Relaxed structures from a DFT study of interstitial O in amorphous In-Ga oxide (In:Ga = 3:1)

They can include metastable forms and reference structures, such as a clean host or a free molecule. Learned potentials proposed many of the starting structures, and made any amorphous part.

A periodic cell (Ga18In54O109), relaxed in r2SCAN:
181
Lattice="13.3577 0 0 0 13.3577 0 0 0 13.3577" pbc="T T T"
O 8.716 2.082 0.017
In 8.329 6.71 0.043
Ga 11.675 10.346 0.03
O 2.165 13.351 0.041
In 13.307 4.659 0.235
In 0.963 8.732 0.165
O 0.123 10.604 0.358
O 11.645 5.918 0.544
O 11.738 8.537 0.457
O 8.246 8.736 0.493
O 2.754 10.089 0.665
O 11.771 3.063 0.809
O 6.388 6.146 0.759
Ga 11.477 13.163 0.835
O 3.599 2.473 1.036
O 10.637 11.502 0.969
In 10.152 4.46 1.115
Ga 4.332 9.232 1.229
O 13.183 0.092 1.386
In 1.375 1.69 1.366
In 1.364 11.912 1.439
O 6.569 3.051 1.559
In 6.525 11.915 1.564
O 1.333 4.486 1.738
O 4.87 13.118 1.705
O 1.107 7.616 1.835
In 2.644 6.103 1.874
O 9.423 6.342 1.946
In 8.266 1.872 2.021
O 10.391 0.53 2.179
In 11.448 7.216 2.244
O 4.075 7.675 2.164
Ga 8.382 9.017 2.242
O 5.496 10.219 2.193
Ga 4.881 3.131 2.265
O 7.736 13.34 2.552
O 9.632 3.251 2.747
O 4.291 4.836 2.748
In 11.504 2.168 2.827
In 5.744 6.497 2.764
O 8.023 10.736 2.76
O 2.234 0.298 2.854
In 9.678 12.042 2.954
O 0.185 2.315 3.139
O 0.92 10.792 3.242
O 9.887 8.563 3.252
O 12.058 5.423 3.411
O 7.164 8.046 3.389
In 1.104 8.696 3.529
In 4.215 0.265 3.613
In 0.544 4.337 3.705
O 11.203 10.998 3.843
O 4.952 2.205 3.896
O 1.883 5.987 4.016
O 12.492 8.104 3.978
O 8.187 4.992 4.064
In 6.316 10.179 4.132
O 6.738 5.098 4.185
In 8.845 6.949 4.216
Ga 12.924 11.399 4.346
Ga 7.312 0.104 4.406
O 5.798 12.408 4.442
O 12.92 13.184 4.523
In 1.297 1.03 4.617
O 7.578 1.934 4.569
O 10.86 2.182 4.841
O 2.103 3.144 4.815
In 3.446 4.844 4.782
O 4.38 9.967 4.848
O 4.776 6.601 4.943
O 8.802 12.55 4.898
In 10.972 9.285 5.037
In 9.135 3.338 5.107
In 12.331 6.352 5.306
O 1.947 8.675 5.311
O 3.132 0.013 5.542
Ga 6.078 2.688 5.543
O 10.444 7.243 5.644
In 3.866 8.187 5.848
O 7.586 10.106 5.775
O 12.776 10.347 5.928
In 11.747 0.739 5.987
O 13.101 4.509 5.965
O 4.826 3.992 6.095
In 3.921 11.447 6.127
In 6.223 5.678 6.291
O 10.172 4.651 6.411
O 7.797 7.114 6.357
Ga 8.913 11.47 6.389
O 0.417 1.435 6.514
O 7.428 3.837 6.566
O 5.765 1.242 6.672
O 10.08 10.067 6.749
In 1.376 3.298 6.812
O 10.568 12.656 6.908
Ga 7.205 8.827 7.031
In 0.941 9.336 6.992
O 2.433 5.159 7.093
O 13.289 7.307 7.064
O 5.374 8.809 7.22
In 9.486 6.308 7.446
O 2.311 10.874 7.355
In 3.811 0.84 7.455
In 11.716 3.839 7.498
O 5.042 12.328 7.612
O 11.208 1.851 7.741
Ga 1.543 6.578 7.751
O 2.708 7.992 7.75
In 11.623 11.059 7.882
O 7.974 12.145 7.891
Ga 6.736 0.232 7.952
O 2.974 2.593 7.991
O 5.184 6.129 8.081
O 13.284 12.455 8.066
O 8.155 1.49 8.175
In 4.11 4.344 8.211
O 0.137 3.194 8.544
In 9.763 0.313 8.612
In 7.686 3.451 8.745
O 10.268 7.704 8.721
O 7.819 9.006 8.722
Ga 1.533 11.849 8.702
In 13.035 1.082 8.792
O 13.033 9.634 8.788
O 5.638 3.292 9.041
In 4.529 8.021 8.979
O 11.739 5.27 9.121
In 12.276 7.463 9.106
O 2.817 13.146 9.101
O 8.805 5.183 9.208
O 10.073 11.423 9.427
O 0.888 6.52 9.493
Ga 8.362 10.63 9.53
In 4.765 11.806 9.625
O 5.926 0.346 9.684
O 11.427 0.24 9.817
O 4.095 9.869 9.884
In 0.357 4.494 10.085
In 8.86 7.758 10.282
O 6.723 11.13 10.354
O 1.24 11.391 10.497
O 0.472 1.293 10.716
In 5.439 2.201 10.746
O 4.1 7.029 10.736
Ga 13.334 9.987 10.718
O 2.299 4.597 10.793
In 10.325 4.764 10.781
O 7.672 2.74 10.876
O 10.53 2.702 10.926
O 9.002 0.002 11.003
O 12.379 8.358 11.01
Ga 10.82 12.412 11.047
O 8.808 9.652 11.123
In 2.106 0.107 11.208
In 2.137 6.7 11.342
In 7.026 12.867 11.505
O 3.523 1.764 11.559
Ga 9.145 1.761 11.625
O 10.228 6.714 11.623
O 7.183 7.317 11.607
O 1.669 8.914 11.557
O 11.832 10.941 11.612
O 3.957 12.193 11.625
O 12.419 4.3 11.661
In 3.385 10.142 11.837
In 12.369 2.118 12.047
O 5.267 4.108 12.077
In 7.038 9.554 12.245
In 5.244 6.364 12.35
Ga 11.882 7.216 12.435
O 11.248 0.363 12.483
O 6.095 1.09 12.493
In 3.072 3.656 12.537
O 0.423 6.646 12.627
O 8.831 4.747 12.834
O 5.017 9.019 12.832
In 7.098 3.482 12.924
O 1.005 2.82 13.002
O 7.104 11.504 13.053
O 3.233 5.836 13.159
In 4.218 0.583 13.303

A periodic cell (Ga18In54O109), relaxed in HSE06:
181
Lattice="13.3577 0 0 0 13.3577 0 0 0 13.3577" pbc="T T T"
O 8.714 2.142 0.011
Ga 11.65 10.313 0.017
O 2.22 13.312 0.011
In 1.025 8.705 0.083
In 13.311 4.65 0.228
In 8.264 6.702 0.186
O 0.124 10.543 0.194
O 11.666 8.52 0.462
O 11.656 5.91 0.568
O 8.247 8.721 0.566
O 2.784 10.154 0.691
O 11.774 3.075 0.819
O 6.342 6.132 0.816
Ga 11.522 13.15 0.834
O 3.616 2.474 1.046
O 10.666 11.503 0.963
In 10.17 4.464 1.115
Ga 4.338 9.268 1.263
In 1.391 11.814 1.328
O 13.249 13.352 1.345
In 1.363 1.61 1.362
O 6.558 3.051 1.553
In 6.54 11.923 1.554
O 1.333 4.538 1.719
O 4.894 13.123 1.706
O 1.151 7.668 1.8
In 2.649 6.13 1.867
In 8.259 1.903 1.988
O 9.445 6.323 2.007
O 10.46 0.523 2.178
In 11.444 7.211 2.248
O 4.073 7.699 2.174
O 5.506 10.247 2.236
Ga 4.881 3.15 2.279
Ga 8.352 9.043 2.31
O 7.764 0.017 2.503
O 9.615 3.254 2.729
In 11.476 2.203 2.841
O 4.282 4.848 2.767
In 5.717 6.522 2.811
O 8.02 10.772 2.77
O 2.263 0.342 2.86
In 9.702 12.05 2.921
O 0.164 2.314 3.108
O 0.893 10.784 3.168
O 9.874 8.564 3.274
O 12.089 5.429 3.428
O 7.167 8.032 3.416
In 1.104 8.71 3.504
In 4.224 0.274 3.613
In 0.554 4.337 3.663
O 11.211 10.983 3.789
O 4.963 2.203 3.894
O 1.865 6.002 4.011
O 12.5 8.105 3.956
O 8.186 4.997 4.121
O 6.761 5.1 4.189
In 8.858 6.939 4.214
In 6.28 10.287 4.176
Ga 12.918 11.408 4.285
Ga 7.35 0.13 4.357
O 5.831 12.465 4.404
O 12.932 13.182 4.517
In 1.293 1.047 4.589
O 7.57 1.941 4.635
O 10.832 2.206 4.847
O 2.071 3.18 4.8
In 3.42 4.868 4.777
O 8.827 12.557 4.826
O 4.759 6.618 4.939
O 4.363 10.012 4.899
In 10.972 9.294 5.005
In 9.106 3.342 5.169
In 12.384 6.373 5.295
O 1.945 8.725 5.291
O 3.105 0.008 5.529
Ga 6.048 2.691 5.556
O 10.482 7.227 5.627
In 3.857 8.205 5.843
O 7.534 10.147 5.803
O 12.756 10.353 5.877
In 11.773 0.767 5.961
O 13.089 4.535 5.998
O 4.813 4.018 6.053
In 3.75 11.436 6.154
In 6.23 5.701 6.263
O 7.826 7.121 6.342
Ga 8.869 11.515 6.339
O 0.422 1.449 6.47
O 10.113 4.624 6.507
O 7.385 3.861 6.6
O 5.701 1.291 6.727
O 10.038 10.105 6.673
In 1.366 3.295 6.805
O 10.573 12.69 6.848
Ga 7.21 8.821 7.026
In 0.87 9.315 6.96
O 2.425 5.144 7.118
O 13.31 7.318 7.08
O 5.392 8.729 7.207
In 9.521 6.364 7.431
O 2.194 10.842 7.392
In 3.754 0.799 7.477
In 11.73 3.84 7.491
O 4.897 12.311 7.601
O 11.23 1.857 7.716
O 2.731 7.975 7.73
O 7.971 12.379 7.732
Ga 1.558 6.577 7.768
In 11.555 11.083 7.811
O 2.984 2.59 7.942
Ga 6.763 0.408 7.969
In 4.143 4.307 8.146
O 5.222 6.079 8.056
O 13.206 12.466 8.095
O 8.175 1.636 8.273
In 9.726 0.332 8.516
O 0.144 3.161 8.554
O 7.849 8.929 8.718
O 12.88 9.655 8.739
Ga 1.443 11.838 8.733
In 12.989 1.076 8.827
In 7.656 3.582 8.792
O 10.302 7.698 8.752
In 4.552 7.944 8.966
O 5.631 3.317 9.097
O 11.775 5.254 9.111
O 2.674 13.171 9.096
In 12.293 7.467 9.167
O 8.789 5.311 9.271
O 9.994 11.434 9.382
O 0.899 6.501 9.503
Ga 8.437 10.469 9.616
In 4.854 11.732 9.575
O 5.921 0.339 9.668
O 11.326 0.269 9.791
O 4.24 9.796 9.877
In 0.382 4.481 10.069
In 8.83 7.572 10.292
O 6.819 11.123 10.31
O 1.146 11.289 10.493
Ga 13.062 10.143 10.63
O 0.438 1.219 10.745
O 4.191 6.882 10.689
In 5.461 2.19 10.772
In 10.416 4.753 10.752
O 7.651 2.808 10.91
O 2.27 4.553 10.86
O 10.522 2.721 10.954
O 8.972 0.03 11.087
O 12.518 8.421 11.06
Ga 10.725 12.506 11.066
In 2.148 0.119 11.191
O 8.817 9.475 11.155
In 2.215 6.629 11.36
O 10.38 6.674 11.529
O 3.957 12.138 11.511
In 7.019 12.822 11.497
O 3.545 1.759 11.578
Ga 9.106 1.809 11.616
O 11.643 10.976 11.6
O 12.468 4.25 11.651
O 7.203 7.243 11.691
O 2.019 8.696 11.674
In 3.504 10.097 11.817
In 12.384 2.116 12.068
O 5.276 4.076 12.117
In 7.082 9.491 12.307
In 5.263 6.295 12.355
O 11.279 0.384 12.5
O 6.096 1.029 12.475
Ga 11.922 7.215 12.456
In 3.07 3.632 12.581
O 0.416 6.616 12.61
In 7.116 3.543 12.946
O 8.824 4.812 12.896
O 5.072 9.044 12.888
O 1.006 2.78 13.05
O 7.095 11.462 13.046
O 3.266 5.794 13.178
In 4.236 0.616 13.335

A periodic cell (Ga18In54O109, charge -1, net moment 1 μB), relaxed in r2SCAN:
181
Lattice="13.3577 0 0 0 13.3577 0 0 0 13.3577" pbc="T T T"
O 2.237 13.298 0.011
O 8.76 2.24 0.1
In 8.335 6.738 0.077
In 1.018 8.694 0.086
Ga 11.66 10.334 0.059
O 0.142 10.552 0.165
In 13.291 4.649 0.271
O 11.665 8.538 0.526
O 11.61 5.9 0.565
O 8.295 8.75 0.568
O 6.411 6.063 0.742
O 2.78 10.143 0.686
O 11.762 3.072 0.884
Ga 11.518 13.197 0.882
O 3.57 2.449 1.023
O 10.677 11.532 1.003
In 10.108 4.39 1.052
In 1.369 1.58 1.339
Ga 4.345 9.263 1.252
O 13.262 13.328 1.34
In 1.402 11.792 1.374
O 6.494 3.074 1.541
In 6.573 11.937 1.561
O 1.423 4.473 1.668
O 4.953 13.197 1.681
In 2.678 6.131 1.835
O 1.14 7.622 1.786
O 9.357 6.243 1.945
In 8.171 1.96 2.097
O 4.118 7.674 2.129
O 5.46 10.311 2.2
O 10.497 0.557 2.258
Ga 4.815 3.127 2.262
In 11.388 7.158 2.266
Ga 8.389 9.025 2.332
O 7.807 0.003 2.507
O 2.252 0.248 2.847
O 9.535 3.342 2.804
O 4.262 4.831 2.758
In 5.764 6.466 2.767
O 8.056 10.764 2.77
In 11.447 2.293 2.906
In 9.716 12.07 2.96
O 0.177 2.254 3.118
O 0.826 10.69 3.168
O 12.214 5.349 3.306
O 7.075 8.154 3.373
O 9.811 8.382 3.378
In 1.062 8.59 3.539
In 4.226 0.216 3.594
In 0.63 4.281 3.608
O 11.151 10.885 3.838
O 4.933 2.173 3.868
O 1.831 6.031 3.984
O 12.439 8.018 3.978
O 7.053 5.388 4.075
In 8.667 6.679 4.064
In 6.294 10.18 4.13
Ga 12.873 11.32 4.312
Ga 7.343 0.108 4.366
O 5.837 12.422 4.39
O 7.583 1.947 4.504
O 12.927 13.106 4.542
In 1.294 0.988 4.597
O 10.076 5.241 4.709
O 2.065 3.179 4.818
In 3.391 4.916 4.789
O 4.344 9.99 4.824
O 10.841 2.233 4.914
O 4.719 6.643 4.885
O 8.846 12.598 4.873
In 10.904 9.197 5.092
In 9.121 3.398 5.239
In 12.29 6.247 5.267
O 1.943 8.725 5.302
Ga 6.044 2.672 5.468
O 3.113 13.347 5.52
O 7.537 10.181 5.797
In 3.863 8.21 5.856
O 12.719 10.299 5.924
In 11.777 0.739 5.972
O 4.828 4.022 5.97
O 10.626 7.257 5.965
O 12.973 4.469 6.09
In 6.276 5.717 6.078
In 3.819 11.405 6.138
O 7.349 3.83 6.421
O 7.858 7.146 6.371
Ga 8.87 11.522 6.367
O 0.458 1.408 6.505
O 5.738 1.272 6.649
In 1.34 3.298 6.836
O 9.995 10.088 6.753
O 10.581 12.662 6.88
Ga 7.23 8.84 7.013
In 0.881 9.291 6.984
O 2.436 5.147 7.066
O 13.34 7.294 7.101
O 9.735 4.33 7.198
O 5.39 8.849 7.193
In 3.78 0.807 7.448
O 2.235 10.826 7.383
In 9.513 6.403 7.544
In 11.673 3.826 7.647
O 4.948 12.328 7.57
O 11.276 1.795 7.749
O 2.75 7.975 7.749
Ga 1.577 6.569 7.775
In 11.561 11.049 7.846
O 7.975 12.361 7.788
Ga 6.785 0.428 7.944
O 3.027 2.611 7.938
O 5.248 6.143 7.907
In 4.225 4.338 8.066
O 13.239 12.424 8.115
O 8.211 1.649 8.21
In 9.757 0.337 8.568
O 0.146 3.173 8.61
In 7.829 3.648 8.684
O 7.811 8.976 8.73
Ga 1.486 11.802 8.739
In 13.034 1.046 8.822
O 10.322 7.793 8.836
O 12.932 9.667 8.797
In 4.597 7.975 8.941
O 5.764 3.374 8.992
O 2.739 13.132 9.098
O 11.749 5.306 9.24
In 12.318 7.496 9.171
O 10.004 11.471 9.418
O 8.692 5.484 9.453
O 0.924 6.515 9.518
O 5.91 0.396 9.63
Ga 8.413 10.532 9.598
In 4.834 11.77 9.556
O 11.375 0.275 9.854
O 4.208 9.828 9.87
In 0.321 4.524 10.133
In 8.806 7.646 10.299
O 6.788 11.164 10.301
O 1.207 11.301 10.532
O 4.201 6.86 10.625
O 0.469 1.212 10.74
In 5.497 2.278 10.702
Ga 13.103 10.155 10.696
O 10.508 2.737 10.937
O 7.685 2.834 10.902
O 2.235 4.551 10.875
In 10.306 4.812 10.883
O 8.972 0.068 11.097
O 12.522 8.437 11.109
Ga 10.718 12.509 11.104
In 2.163 0.109 11.196
O 8.815 9.566 11.16
In 2.223 6.642 11.341
O 3.568 1.769 11.532
In 6.997 12.873 11.475
O 11.657 10.993 11.636
O 4.022 12.177 11.553
Ga 9.109 1.841 11.678
O 12.404 4.263 11.723
O 10.281 6.782 11.672
O 7.164 7.338 11.68
O 2.004 8.712 11.654
In 3.488 10.129 11.82
In 12.378 2.105 12.032
O 5.249 4.094 12.062
In 5.27 6.349 12.334
In 7.079 9.535 12.315
O 11.232 0.416 12.544
O 6.137 1.122 12.457
Ga 11.904 7.244 12.494
In 3.056 3.627 12.565
O 0.404 6.608 12.618
O 8.843 4.81 12.763
In 7.083 3.575 12.941
O 5.061 9.023 12.869
O 0.96 2.755 13.028
O 7.098 11.51 13.031
O 3.283 5.826 13.148
In 4.269 0.605 13.276

A periodic cell (Ga18In54O109, charge -1, net moment 1 μB), relaxed in HSE06:
181
Lattice="13.3577 0 0 0 13.3577 0 0 0 13.3577" pbc="T T T"
Ga 11.649 10.307 0.041
O 8.72 2.201 0.072
In 1.043 8.692 0.051
O 0.132 10.52 0.138
In 8.281 6.71 0.157
In 13.307 4.659 0.256
O 11.636 8.521 0.519
O 11.634 5.899 0.584
O 8.286 8.723 0.605
O 2.795 10.167 0.659
O 6.362 6.104 0.783
O 11.777 3.071 0.86
Ga 11.543 13.162 0.875
O 3.594 2.478 1.033
In 10.141 4.405 1.046
O 10.693 11.511 0.994
In 1.359 1.555 1.34
Ga 4.352 9.297 1.256
In 1.404 11.76 1.316
O 13.292 13.295 1.32
O 6.502 3.085 1.538
In 6.572 11.949 1.561
O 1.423 4.53 1.651
O 4.956 13.203 1.683
In 2.688 6.163 1.836
O 1.199 7.682 1.775
O 9.378 6.236 1.972
In 8.174 1.974 2.067
O 4.115 7.712 2.138
O 5.446 10.348 2.23
O 10.54 0.519 2.252
Ga 4.832 3.166 2.277
In 11.393 7.155 2.282
Ga 8.373 9.039 2.362
O 7.81 0.035 2.49
O 9.568 3.309 2.732
O 2.274 0.319 2.849
O 4.258 4.859 2.771
In 5.739 6.522 2.804
O 8.054 10.788 2.755
In 11.431 2.271 2.907
In 9.73 12.06 2.948
O 0.153 2.278 3.097
O 0.843 10.713 3.147
O 12.24 5.406 3.353
O 7.063 8.196 3.407
O 9.799 8.378 3.382
In 1.079 8.628 3.528
In 4.237 0.245 3.593
In 0.63 4.307 3.568
O 11.16 10.876 3.815
O 4.956 2.186 3.867
O 1.827 6.052 3.979
O 12.464 8.06 3.958
O 7.013 5.46 4.087
In 8.671 6.683 4.092
In 6.278 10.225 4.154
Ga 7.361 0.112 4.343
Ga 12.874 11.322 4.287
O 5.846 12.455 4.37
O 12.951 13.099 4.546
In 1.287 1.018 4.57
O 7.575 1.937 4.579
O 9.895 5.051 4.635
O 2.045 3.226 4.792
In 3.376 4.943 4.787
O 8.844 12.574 4.835
O 10.803 2.152 4.908
O 4.688 6.661 4.921
O 4.349 10.024 4.885
In 10.906 9.189 5.071
In 12.385 6.301 5.275
O 1.94 8.759 5.304
In 9.108 3.261 5.405
O 3.101 0.007 5.504
Ga 6.022 2.666 5.498
O 10.613 7.195 5.842
O 7.503 10.201 5.826
O 4.827 4.042 5.944
In 3.857 8.239 5.871
O 12.706 10.301 5.901
In 11.819 0.725 5.986
O 12.985 4.51 6.126
In 6.272 5.731 6.079
In 3.694 11.426 6.133
O 7.873 7.142 6.375
Ga 8.849 11.536 6.351
O 0.465 1.441 6.452
O 7.327 3.834 6.487
O 5.692 1.289 6.703
O 9.984 10.097 6.707
In 1.34 3.312 6.814
O 10.567 12.674 6.853
Ga 7.245 8.831 7.02
In 0.843 9.296 6.971
O 2.439 5.155 7.077
O 13.355 7.307 7.111
O 9.801 4.364 7.163
O 5.417 8.771 7.203
O 2.157 10.834 7.399
In 3.726 0.796 7.47
In 9.545 6.41 7.492
In 11.708 3.827 7.649
O 4.8 12.305 7.6
O 11.3 1.803 7.74
O 7.971 12.464 7.723
Ga 1.593 6.577 7.787
O 2.772 7.97 7.752
In 11.527 11.052 7.812
O 3.03 2.63 7.884
O 5.292 6.087 7.935
Ga 6.806 0.523 7.968
In 4.238 4.312 8.03
O 13.157 12.456 8.089
O 8.243 1.718 8.228
In 9.754 0.343 8.521
O 0.172 3.149 8.613
In 7.766 3.681 8.748
O 7.852 8.944 8.732
Ga 1.405 11.844 8.724
O 10.333 7.737 8.83
O 12.868 9.662 8.77
In 13.02 1.051 8.875
In 4.618 7.908 8.939
O 5.726 3.355 9.038
O 2.516 13.279 9.044
O 11.79 5.283 9.24
In 12.325 7.48 9.197
O 8.721 5.453 9.447
O 9.992 11.459 9.392
O 0.934 6.5 9.522
In 4.939 11.68 9.53
O 5.929 0.377 9.632
Ga 8.465 10.462 9.633
O 11.322 0.295 9.842
O 4.321 9.754 9.878
In 0.35 4.502 10.122
In 8.815 7.578 10.312
O 6.861 11.166 10.29
O 1.139 11.297 10.49
O 4.221 6.821 10.637
In 5.482 2.242 10.726
Ga 13.041 10.172 10.656
O 0.427 1.197 10.797
O 7.669 2.824 10.908
O 2.226 4.546 10.919
In 10.358 4.799 10.857
O 10.515 2.751 10.99
O 8.972 0.059 11.13
O 12.547 8.443 11.108
Ga 10.714 12.533 11.11
In 2.169 0.124 11.174
O 8.823 9.49 11.182
In 2.243 6.624 11.348
O 3.971 12.136 11.411
In 7.014 12.853 11.486
O 3.562 1.774 11.553
O 10.348 6.736 11.622
O 11.614 10.989 11.624
Ga 9.103 1.838 11.664
O 12.448 4.254 11.715
O 7.183 7.293 11.714
O 2.078 8.679 11.665
In 3.537 10.103 11.788
In 12.378 2.12 12.091
O 5.267 4.076 12.089
In 5.278 6.303 12.339
O 6.107 1.072 12.445
In 7.11 9.501 12.355
O 11.261 0.405 12.549
Ga 11.917 7.238 12.499
In 3.058 3.632 12.595
O 0.413 6.626 12.622
O 8.831 4.819 12.811
In 7.099 3.561 12.937
O 5.09 9.07 12.888
O 7.08 11.488 13.035
O 0.984 2.754 13.065
O 3.297 5.82 13.157
In 4.257 0.653 13.316
O 2.266 13.283 13.351

A periodic cell (Ga18In54O109, charge -2), relaxed in r2SCAN:
181
Lattice="13.3577 0 0 0 13.3577 0 0 0 13.3577" pbc="T T T"
In 8.327 6.746 0.025
O 2.261 13.263 0.013
O 8.753 2.203 0.084
In 1.043 8.71 0.072
Ga 11.668 10.418 0.056
O 0.152 10.554 0.133
In 13.28 4.671 0.28
O 11.595 8.61 0.443
O 11.626 5.961 0.613
O 8.284 8.753 0.582
O 6.411 6.069 0.725
O 2.794 10.159 0.674
O 11.762 3.077 0.833
Ga 11.515 13.287 0.933
O 3.574 2.429 1.044
O 10.686 11.599 1.021
In 10.132 4.423 1.054
Ga 4.361 9.298 1.246
In 1.375 1.506 1.318
O 13.281 13.271 1.316
In 1.411 11.739 1.412
O 6.5 3.058 1.55
O 1.472 4.495 1.599
In 6.616 11.957 1.557
O 1.158 7.62 1.747
O 4.998 13.215 1.678
In 2.701 6.159 1.787
O 9.326 6.278 1.913
In 8.217 1.973 2.099
In 11.223 7.359 2.127
O 4.121 7.705 2.108
O 5.473 10.346 2.203
Ga 4.823 3.131 2.274
Ga 8.332 9.048 2.348
O 10.569 0.637 2.352
O 7.852 0.02 2.506
O 4.239 4.836 2.749
In 5.729 6.477 2.735
O 2.271 0.139 2.843
O 9.511 3.392 2.779
O 8.067 10.794 2.781
In 11.494 2.503 2.967
In 9.764 12.096 2.984
O 0.257 2.176 3.083
O 0.777 10.539 3.138
O 12.123 4.745 3.28
O 7.027 8.162 3.369
O 9.745 8.387 3.416
In 0.739 4.23 3.537
In 4.244 0.209 3.585
In 1.002 8.372 3.602
O 12.357 7.735 3.849
O 11.146 10.8 3.82
O 4.93 2.169 3.873
O 1.823 6.069 3.919
O 6.956 5.367 4.034
In 8.588 6.622 3.987
In 6.281 10.218 4.141
Ga 12.876 11.246 4.283
Ga 7.369 0.131 4.358
O 5.863 12.447 4.389
O 7.585 1.963 4.523
In 1.293 0.933 4.577
O 12.947 13.026 4.571
O 2.094 3.229 4.824
In 3.385 4.975 4.803
O 4.331 10.024 4.826
O 10.828 2.256 4.949
O 4.703 6.675 4.888
O 8.868 12.617 4.87
O 9.823 5.335 4.968
In 11.892 5.901 5.045
In 10.926 9.126 5.135
In 9.117 3.417 5.294
O 1.941 8.734 5.306
O 3.115 0.003 5.518
Ga 6.04 2.689 5.468
O 7.536 10.206 5.785
In 3.867 8.244 5.869
O 12.713 10.242 5.897
In 11.791 0.741 5.954
O 4.826 4.044 5.953
In 6.285 5.74 6.065
In 3.787 11.421 6.147
O 12.915 4.508 6.203
O 10.952 7.345 6.184
O 7.882 7.176 6.34
O 0.462 1.439 6.446
O 7.33 3.852 6.427
Ga 8.87 11.533 6.359
O 5.724 1.295 6.661
O 9.979 10.098 6.749
In 1.31 3.335 6.824
O 10.581 12.671 6.865
Ga 7.263 8.853 6.995
In 0.879 9.294 6.997
O 2.45 5.171 7.06
O 5.424 8.856 7.175
O 0.079 7.378 7.256
O 9.688 4.234 7.383
In 9.566 6.367 7.416
O 2.223 10.829 7.396
In 3.766 0.826 7.454
O 4.922 12.341 7.57
In 11.662 3.806 7.74
O 11.307 1.766 7.753
Ga 1.634 6.595 7.835
O 2.836 7.979 7.77
In 11.547 11.062 7.83
O 7.964 12.383 7.765
Ga 6.79 0.458 7.941
O 3.013 2.635 7.917
O 5.299 6.137 7.91
In 4.242 4.341 8.042
O 13.239 12.454 8.08
O 8.215 1.657 8.22
In 9.762 0.342 8.558
O 0.17 3.153 8.644
In 7.849 3.67 8.697
O 7.795 8.993 8.728
Ga 1.466 11.817 8.74
In 13.043 1.044 8.848
O 10.293 7.73 8.828
O 12.901 9.741 8.803
In 4.662 7.974 8.937
O 5.769 3.379 8.993
In 12.314 7.501 9.1
O 2.706 13.16 9.093
O 11.777 5.311 9.287
O 9.994 11.487 9.41
O 8.67 5.505 9.503
In 4.862 11.769 9.549
O 5.912 0.4 9.627
O 0.975 6.489 9.572
Ga 8.428 10.524 9.603
O 11.374 0.277 9.859
O 4.253 9.826 9.867
In 0.336 4.527 10.156
In 8.781 7.617 10.254
O 6.81 11.175 10.31
O 1.196 11.31 10.531
O 4.224 6.847 10.607
In 5.489 2.284 10.699
Ga 13.073 10.176 10.678
O 0.454 1.196 10.775
O 7.686 2.833 10.9
O 10.521 2.758 10.921
O 2.243 4.527 10.92
In 10.293 4.836 10.873
O 8.979 0.083 11.087
O 12.517 8.441 11.056
O 8.824 9.538 11.15
Ga 10.714 12.542 11.122
In 2.16 0.104 11.204
In 2.246 6.636 11.34
O 3.566 1.762 11.542
O 4.034 12.182 11.532
In 7.01 12.891 11.472
O 11.642 11.021 11.63
Ga 9.125 1.857 11.664
O 12.406 4.288 11.745
O 10.252 6.792 11.717
O 7.144 7.348 11.662
O 2.043 8.707 11.653
In 3.507 10.137 11.805
In 12.374 2.132 12.06
O 5.253 4.073 12.076
In 5.289 6.308 12.302
In 7.095 9.552 12.307
Ga 11.91 7.274 12.446
O 6.136 1.128 12.45
O 11.221 0.444 12.568
In 3.04 3.607 12.603
O 0.393 6.635 12.609
O 8.842 4.794 12.778
In 7.089 3.541 12.949
O 5.084 9.083 12.87
O 0.96 2.737 13.046
O 7.145 11.529 13.029
O 3.312 5.837 13.129
In 4.279 0.596 13.276
